Relaxed crystal structures

CaPb3W4O16 (P-4), relaxed in r2SCAN:
{"group": "P-4", "cell": {"a": 5.419, "c": 11.89}, "sites": [["Ca", "1c", 0.5, 0.5, 0], ["Pb", "1b", 0, 0, 0.5], ["Pb", "2g", 0, 0.5, 0.2459], ["W", "1a", 0, 0, 0], ["W", "1d", 0.5, 0.5, 0.5], ["W", "2g", 0, 0.5, 0.7638], ["O", "4h", 0.2271, 0.841, 0.9184], ["O", "4h", 0.7379, 0.3622, 0.4174], ["O", "4h", 0.7576, 0.6426, 0.844], ["O", "4h", 0.8652, 0.2699, 0.6763]]}

BaPb9W10O40 (I-4), relaxed in r2SCAN:
{"group": "I-4", "cell": {"a": 12.296, "c": 12.092}, "sites": [["Ba", "2b", 0, 0, 0.5], ["Pb", "2c", 0, 0.5, 0.25], ["Pb", "8g", 0.1993, 0.6024, 0.4986], ["Pb", "8g", 0.201, 0.0996, 0.2469], ["W", "2a", 0, 0, 0], ["W", "2d", 0, 0.5, 0.75], ["W", "8g", 0.1971, 0.6021, 0.0012], ["W", "8g", 0.2018, 0.0992, 0.7544], ["O", "8g", 0.9893, 0.8794, 0.918], ["O", "8g", 0.1906, 0.4812, 0.9196], ["O", "8g", 0.3898, 0.0756, 0.9176], ["O", "8g", 0.5926, 0.6838, 0.9157], ["O", "8g", 0.7928, 0.2776, 0.9183], ["O", "8g", 0.0091, 0.6207, 0.8319], ["O", "8g", 0.2121, 0.2198, 0.8361], ["O", "8g", 0.4094, 0.8211, 0.8297], ["O", "8g", 0.6116, 0.4182, 0.8269], ["O", "8g", 0.8094, 0.0232, 0.8342]]}
